Relaxed crystal structures

CsCoBr3 (P63/mmc), relaxed in r2SCAN+U:
{"group": "P6_3/mmc", "cell": {"a": 7.637, "c": 6.338}, "sites": [["Cs", "2d", "1/3", "2/3", 0.75], ["Co", "2a", 0, 0, 0], ["Br", "6h", 0.1576, 0.3152, 0.25]]}

CoBr2 (Pnnm), relaxed in r2SCAN+U:
{"group": "Pnnm", "cell": {"a": 5.995, "b": 6.433, "c": 3.824}, "sites": [["Co", "2a", 0, 0, 0], ["Br", "4g", 0.2731, 0.3382, 0]]}

CoBr2 (I-42d), relaxed in r2SCAN+U:
{"group": "I-42d", "cell": {"a": 5.884, "c": 10.635}, "sites": [["Co", "4a", 0, 0, 0], ["Br", "8d", 0.2372, 0.25, 0.125]]}

CoIBr (I212121), relaxed in r2SCAN+U:
{"group": "I2_12_12_1", "cell": {"a": 6.133, "b": 6.331, "c": 10.887}, "sites": [["Co", "4c", 0, 0.25, 0.1194], ["I", "4a", 0.2469, 0, 0.25], ["Br", "4b", 0.25, 0.4668, 0]]}

Co4OBr6 (F-43m), relaxed in r2SCAN+U:
{"group": "F-43m", "cell": {"a": 10.549}, "sites": [["O", "4a", 0, 0, 0], ["Co", "16e", 0.1117, 0.1117, 0.1117], ["Br", "24g", 0.99, 0.25, 0.25]]}

CoBrF (I212121), relaxed in r2SCAN+U:
{"group": "I2_12_12_1", "cell": {"a": 5.344, "b": 6.323, "c": 9.292}, "sites": [["Co", "4c", 0, 0.25, 0.1179], ["Br", "4a", 0.2551, 0, 0.25], ["F", "4b", 0.25, 0.3833, 0]]}

CoIBr (Cc), relaxed in r2SCAN+U:
{"group": "Cc", "cell": {"a": 8.688, "b": 8.814, "c": 7.152, "beta": 129.55}, "sites": [["Co", "4a", 0.0125, 0.8686, 0], ["I", "4a", 0.8877, 0.8801, 0.2496], ["Br", "4a", 0.374, 0.8591, 0.2504]]}
